Relaxed structures: Sb3Pd on amorphous HfSiO4

The learned potential PET-MAD made the oxide and the electrode by melting and quenching. DFT then relaxed the atoms toward forces of 0.1 eV/Å.

A periodic stack of oxide and electrode (Hf19O76Pd12Sb36Si19), relaxed in r2SCAN:
162
Lattice="10.5 0 0 0 10.5 0 0 0 27.1097" pbc="T T T"
O 6.748 5.44 0.228
Si 5.998 6.89 0.317
Si 2.468 10.006 0.333
O 4.745 3.854 0.449
O 2.78 8.409 0.381
Si 6.373 3.882 0.475
Si 3.163 4.185 0.534
O 2.684 5.729 0.808
O 10.169 6.252 0.849
O 7.001 7.998 0.884
O 6.293 0.259 1.022
Si 9.913 10.448 0.956
O 1.074 10.425 1.123
O 3.563 0.346 1.189
O 4.803 6.915 1.427
Si 3.213 7.182 1.399
O 9.732 1.351 1.748
O 7.118 3.372 1.798
O 9.189 9.296 1.772
O 2.655 3.4 1.914
Si 4.964 0.44 2.003
O 0.019 3.534 2.244
Hf 7.315 9.242 2.376
Hf 10.457 5.523 2.631
Hf 1.064 1.707 2.798
O 2.591 7.51 2.832
O 4.959 1.766 2.888
Hf 8.621 2.733 2.861
O 5.187 9.654 2.996
O 7.806 0.655 3.39
Si 2.808 4 3.462
O 8.884 4.661 3.711
O 1.757 5.21 3.688
O 9.961 7.128 3.704
O 1.389 0.031 3.765
O 4.301 4.3 3.963
O 7.046 8.281 4.131
O 2.438 2.595 4.208
O 10.206 2.045 4.309
O 7.573 2.749 4.74
O 4.681 7.049 4.659
Hf 4.531 2.111 4.808
Hf 2.674 6.972 4.816
Si 7.515 1.103 4.928
Hf 5.008 9.195 5.078
O 6.044 0.619 5.338
Si 10.062 7.296 5.297
O 3.623 0.442 5.405
Si 7.296 7.667 5.635
O 0.94 8.107 5.556
Hf 1.808 10.078 5.572
Hf 8.607 4.523 5.668
Hf 4.961 5.257 5.824
O 7.082 6.01 5.761
Si 10.001 1.721 5.928
O 10.058 5.809 5.947
O 3.252 8.633 5.867
O 8.693 0.71 5.964
O 8.817 8.062 5.993
O 5.251 3.332 6.15
O 3.095 5.581 6.156
O 0.772 0.961 6.532
O 6.206 8.462 6.506
O 9.603 3.112 6.626
Sb 10.008 9.453 8.705
Sb 5.577 5.089 8.924
Sb 3.181 2.754 9.387
Sb 1.472 6.134 9.425
Sb 7.804 2.314 9.524
Sb 4.827 0.331 9.634
Sb 4.13 7.543 9.649
Sb 8.372 5.681 9.658
Sb 7.529 8.639 9.967
Sb 0.274 2.394 10.428
Sb 1.731 9.612 10.599
Pd 5.547 2.914 10.738
Pd 3.613 5.016 10.782
Pd 10.252 7.783 10.782
Pd 9.156 0.096 11.024
Pd 8.612 3.888 11.65
Pd 2.514 7.328 11.907
Pd 7.622 6.837 12.044
Pd 2.659 2.72 12.1
Sb 0.95 4.972 12.18
Sb 4.564 0.814 12.448
Sb 7.408 1.554 12.472
Sb 5.191 8.031 12.705
Sb 5.619 4.943 12.796
Sb 0.875 0.864 12.881
Sb 9.062 8.828 13.112
Sb 8.932 5.723 14.074
Sb 1.554 8.338 14.153
Pd 7.572 3.432 14.404
Sb 2.819 3.91 14.467
Pd 3.758 6.72 14.526
Pd 0.985 5.776 14.866
Sb 7.17 9.697 15.202
Sb 9.658 2.159 15.404
Pd 5.104 4.44 15.584
Sb 3.139 0.415 15.83
Sb 5.809 1.895 15.782
Sb 5.649 7.506 16.236
Sb 7.485 5.332 16.495
Sb 2.347 6.78 16.936
Sb 0.191 4.357 17.003
Sb 8.855 0.113 17.379
Sb 2.074 2.265 17.739
Sb 4.286 4.049 18.104
Sb 0.427 8.705 18.058
Sb 4.348 9.91 18.363
Sb 6.093 1.73 18.612
Sb 1.836 0.049 19.673
O 9.07 4.426 20.099
O 8.875 7.116 20.693
O 1.61 2.915 20.893
Si 8.29 5.581 20.911
O 9.782 1.593 20.974
O 6.714 5.452 21.119
Hf 10.256 3.47 21.408
O 7.422 0.737 21.871
O 3.619 4.202 21.925
Si 9.569 7.147 22.193
Si 8.914 1.198 22.27
O 5.822 2.799 22.26
Si 2.463 3.173 22.26
O 9.197 5.496 22.394
O 0.642 7.37 22.402
Hf 5.441 4.737 22.509
Si 6.213 1.341 22.776
O 5.025 0.278 22.888
O 8.933 2.775 22.932
O 1.159 3.937 23.039
O 8.726 8.117 23.156
O 9.562 0.219 23.339
O 2.835 1.975 23.308
O 6.225 7.694 23.649
O 1.667 9.812 23.606
O 4.284 5.981 23.749
Hf 1.684 7.791 24.039
Hf 3.474 0.199 24.123
O 6.725 4.679 24.07
O 6.965 1.638 24.259
O 3.681 8.431 24.3
Si 4.872 7.293 24.447
Si 7.62 8.139 24.354
Hf 7.999 3.474 24.673
Hf 0.201 0.081 24.916
Hf 0.947 3.861 25.038
O 1.174 6.031 25.037
O 0.213 2.06 25.126
O 7.333 9.542 25.092
O 0.286 8.399 25.361
O 9.566 4.566 25.482
O 8.177 7.096 25.454
O 4.8 0.488 25.634
O 2.2 0.048 25.952
Hf 6.629 0.601 26.027
O 5.257 7.2 26.021
Hf 9.965 6.59 26.066
O 6.994 2.863 26.429
O 2.384 3.627 26.377
O 9.416 0.083 26.553

A periodic stack of oxide and electrode (Hf19O76Pd12Sb36Si19), relaxed in r2SCAN:
162
Lattice="10.5 0 0 0 10.5 0 0 0 26.9722" pbc="T T T"
O 8.977 8.829 0.043
O 9.295 1.198 0.271
O 5.536 7.408 0.258
Si 5.362 0.607 0.651
O 4.202 5.056 0.722
O 1.953 9.195 0.691
O 6.327 9.823 0.687
Hf 2.528 0.811 1.15
O 2.214 6.813 1.225
O 2.743 2.715 1.337
O 9.14 6.682 1.309
O 0.322 4.514 1.413
Si 5.79 8.445 1.444
Hf 2.244 4.61 1.634
O 6.735 4.634 1.642
Si 9.53 1.367 1.883
O 4.686 0.976 2.05
O 4.415 8.814 2.188
O 0.643 1.164 2.28
O 8.966 2.771 2.431
Hf 9.132 4.769 2.374
O 6.983 8.061 2.407
O 8.805 0.053 2.488
Hf 8.835 8.61 2.47
Hf 2.383 8.225 2.669
O 2.586 10.264 3.01
Si 6.026 4.956 3.094
O 5.141 6.323 3.148
O 0.432 8.424 3.25
O 5.178 3.687 3.593
O 2.31 4.684 3.556
O 9.989 5.575 3.933
Hf 4.681 10.387 3.913
O 7.359 5.143 4.038
Hf 1.446 0.927 4.31
O 3.097 7.406 4.287
Si 4.705 7.176 4.524
O 8.77 8.572 4.453
O 5.962 1.075 4.654
O 5.252 8.686 4.749
O 1.047 2.739 4.785
Si 10.333 8.655 4.825
O 3.378 1.07 4.959
Si 1.976 4.064 5.037
Hf 4.961 2.7 5.279
O 0.435 10.072 5.317
Si 10.279 5.862 5.517
O 5.286 6.241 5.696
O 3.316 3.687 5.817
O 0.223 7.425 5.768
O 1.088 5.043 5.967
Hf 7.017 5.316 6.056
O 6.321 3.575 6.419
O 8.969 5.505 6.376
Sb 7.729 0.046 8.101
Sb 6.944 7.735 8.125
Sb 2.769 1.116 8.366
Sb 2.96 8.792 9.03
Sb 9.623 7.908 9.138
Sb 0.127 1.594 9.569
Sb 3.793 5.137 9.721
Pd 6.57 1.38 10.031
Sb 7.453 4.001 10.119
Sb 5.523 9.454 10.224
Pd 9.059 10.169 10.496
Sb 4.124 2.216 10.572
Pd 7.43 7.669 10.808
Sb 1.225 9.666 11.255
Sb 9.323 5.871 11.472
Sb 1.744 5.337 11.692
Sb 5.818 5.758 11.751
Sb 8.065 1.812 12.196
Sb 0.739 2.617 12.18
Pd 2.762 0.999 12.639
Sb 8.004 9.18 12.874
Sb 5.111 10.147 13.542
Sb 4.148 3.059 13.872
Pd 2.433 5.34 14.233
Sb 3.525 7.78 14.254
Pd 6.556 1.882 14.425
Pd 5.358 5.596 14.412
Sb 1.327 9.837 14.386
Sb 10.185 6.115 14.54
Pd 9.459 8.607 15.043
Sb 7.588 4.237 15.078
Sb 6.796 7.559 15.743
Sb 8.515 0.57 15.787
Sb 0.242 3.008 15.87
Pd 5.871 10.191 16.205
Sb 4.552 2.021 16.593
Sb 3.773 5.092 16.643
Pd 1.068 5.431 16.735
Sb 1.892 0.809 16.885
Sb 4.11 8.361 17.025
Pd 8.832 6.775 17.147
Sb 0.661 8.05 17.187
Sb 7.248 4.737 17.828
Pd 9.863 1.455 17.986
Sb 7.413 0.389 18.508
Sb 9.982 4.188 18.496
Sb 8.091 8.207 19.266
Sb 10.422 9.805 19.374
O 2.165 2.713 20.177
O 4.779 3.767 20.305
O 3.195 9.005 20.44
O 4.292 1.143 20.484
Si 3.702 2.631 20.622
O 1.848 6.633 21.233
O 7.509 3.331 21.256
Si 3.06 7.699 21.324
O 4.509 6.962 21.447
O 9.942 2.134 21.691
Hf 1.27 2.401 21.922
Hf 3.784 10.342 21.864
Hf 5.832 3.821 21.98
O 8 0.104 22.338
O 3.555 2.765 22.347
O 1.776 0.471 22.407
O 5.571 9.66 22.415
Hf 8.231 2.04 22.565
O 1.4 4.367 22.612
O 6.639 5.822 22.579
Si 1.195 5.963 22.572
Si 5.173 6.486 22.843
O 10.208 6.471 22.822
O 2.829 8.454 22.816
O 4.453 5.044 23.115
Si 7.019 9.6 23.124
O 6.128 2.234 23.228
O 7.651 8.138 23.332
Hf 8.427 6.324 23.625
O 8.559 4.199 23.785
O 2.227 6.268 23.866
O 3.739 0.335 23.98
O 1.534 2.358 24.15
Hf 3.097 3.986 24.093
O 4.721 7.455 24.061
Si 3.082 7.65 24.298
Hf 1.659 0.161 24.435
O 8.495 1.849 24.671
O 10.263 10.215 24.728
O 6.851 10.251 24.694
Hf 5.267 1.214 24.788
O 4.482 3.006 25.225
Si 8.724 3.386 25.186
O 2.2 8.754 25.178
O 8.647 6.564 25.547
O 5.503 5.394 25.638
Si 1.153 2.826 25.73
Hf 8.704 0.012 25.833
O 10.194 3.43 25.825
O 2.142 4.085 25.907
O 3.259 6.963 26.001
O 1.493 1.325 26.308
O 7.683 3.889 26.265
O 0.489 7.229 26.349
O 4.082 0.408 26.631
Si 4.615 6.25 26.66
O 6.184 1.744 26.788
Si 9.424 7.26 26.774
Si 1.928 7.81 26.797
Hf 5.859 3.836 26.905

A periodic stack of oxide and electrode (Hf19O76Pd12Sb36Si19), relaxed in r2SCAN:
162
Lattice="10.5 0 0 0 10.5 0 0 0 27.8175" pbc="T T T"
O 9.736 3.901 0.039
Hf 2.187 9.631 0.042
O 4.305 10.258 0.061
Si 9.309 9.229 0.305
O 2.442 3.645 0.489
O 6.005 8.034 0.52
O 9.002 0.312 0.587
Hf 7.973 4.501 0.651
O 1.792 0.853 0.779
O 4.838 2.101 1.124
Hf 0.576 4.794 1.09
O 3.098 8.178 1.406
O 7.597 2.439 1.583
O 9.007 8.376 1.635
Si 8.035 0.847 1.761
Hf 5.126 9.232 1.782
Hf 2.712 2.182 1.855
O 6.688 10.462 1.94
O 9.219 5.45 1.974
O 6.329 4.818 2.056
O 0.966 6.727 2.199
O 0.932 3.275 2.461
O 3.717 0.115 2.635
Si 2.16 7.729 2.673
Hf 5.907 2.883 2.814
Hf 9.565 7.168 3.049
O 8.936 0.767 3.144
O 1.511 9.198 3.13
O 3.937 3.248 3.274
O 5.14 7.98 3.383
Hf 6.004 6.072 3.707
Si 2.556 10.345 3.742
O 2.015 1.402 3.821
O 7.718 6.901 3.896
O 2.774 7.021 4.017
O 6.063 1.528 4.176
Hf 0.125 2.503 4.195
O 9.226 8.837 4.329
O 8.849 3.264 4.406
O 6.453 4.23 4.562
Si 9.144 10.443 4.565
O 10.392 6.303 4.83
O 3.122 9.81 5.112
O 10.369 0.758 5.181
Hf 3.25 2.998 5.17
O 1.29 3.595 5.34
Si 7.738 3.722 5.495
Hf 4.179 8.153 5.454
O 5.831 6.872 5.582
Hf 7.427 8.281 5.562
O 7.863 10.371 5.57
O 3.569 4.822 5.657
Hf 1.892 5.897 5.749
Hf 6.047 1.005 6.084
O 5.677 9.395 6.095
O 4.266 1.835 6.318
O 8.455 4.937 6.296
Si 9.6 6.087 6.303
O 7.258 2.565 6.486
O 2.874 7.32 6.643
O 8.751 7.419 6.696
O 0.424 5.754 7.161
Sb 0.357 9.413 8.547
Sb 1.696 1.562 9.038
Sb 5.966 0.768 9.316
Sb 6.898 8.512 9.342
Sb 7.229 4.544 9.488
Sb 3.168 5.919 9.548
Sb 3.136 9.137 9.586
Sb 10.109 5.173 10.111
Pd 1.04 7.416 10.405
Sb 8.405 1.897 10.645
Pd 3.708 1.019 10.826
Pd 0.547 2.849 11.044
Sb 9.284 9.013 10.95
Pd 5.808 2.899 11.21
Sb 5.137 7.266 11.254
Sb 3.224 3.693 11.408
Sb 1.339 0.535 12.088
Pd 9.448 6.506 12.309
Pd 3.043 8.959 12.323
Sb 7.029 5.008 12.396
Sb 1.557 6.92 12.986
Sb 5.449 0.958 13.098
Pd 7.825 2.352 13.267
Sb 10.007 4.013 13.277
Pd 2.989 1.929 13.667
Pd 2.143 4.511 13.799
Sb 5.116 8.291 14.046
Sb 8.305 7.799 14.263
Sb 9.015 0.181 14.506
Sb 4.607 5.089 14.488
Sb 2.228 10.191 14.923
Pd 0.001 6.134 15.034
Pd 5.114 2.511 15.363
Sb 7.543 3.415 15.72
Sb 1.716 2.92 16.047
Sb 4.955 10.458 16.099
Pd 0.31 0.716 16.635
Sb 1.364 7.728 16.623
Sb 8.201 6.13 16.714
Sb 8.061 10.251 17.168
Sb 4.988 5.774 17.355
Sb 0.328 5.053 17.584
Sb 4.063 3.017 17.764
Sb 8.824 2.409 17.951
Sb 10.366 9.108 18.608
Sb 3.195 7.376 18.755
Sb 4.19 10.143 18.822
Sb 1.627 0.879 18.975
O 0.941 5.032 20.809
O 9.221 6.916 21.112
O 7.921 9.791 21.138
O 8.953 4.282 21.212
O 3.451 3.682 21.295
Si 9.987 5.507 21.432
O 5.817 0.988 21.824
Si 2.207 4.62 21.786
O 6.461 3.807 21.927
Si 7.374 0.527 22.029
O 8.291 1.87 21.962
Si 8.024 3.447 22.225
Hf 4.933 2.729 22.338
O 2.758 6.05 22.338
Hf 8.318 8.228 22.333
O 1.578 3.78 23.05
O 10.284 5.601 23.002
O 6.643 7.498 23.078
O 2.611 8.604 23.136
O 7.652 10.325 23.53
Si 2.743 7.058 23.594
O 2.829 1.613 23.718
O 8.352 3.812 23.787
O 9.636 8 23.802
O 4.054 3.806 23.993
O 6.008 2.218 24.214
Si 2.527 3.154 24.175
Hf 3.021 10.18 24.233
Si 10.321 6.595 24.251
O 4.235 6.891 24.291
Si 5.853 6.967 24.386
O 6.481 5.426 24.643
O 1.436 6.743 24.577
O 4.896 9.998 24.584
Hf 6.46 0.482 25.004
Si 8.014 4.773 25.044
O 9.239 5.822 25.274
Hf 5.338 3.689 25.617
O 2.02 3.527 25.653
O 6.29 7.769 25.715
O 2.281 9.843 25.921
O 7.375 3.866 26.285
O 4.425 2.087 26.401
O 4.097 4.866 26.596
Si 2.553 4.482 26.896
O 6.53 0.844 26.979
O 8.254 8.726 26.983
Si 7.037 7.648 27.172
O 1.506 5.634 27.304
O 7.576 6.17 27.492
Si 5.054 1.176 27.59
O 0.341 8.996 27.728
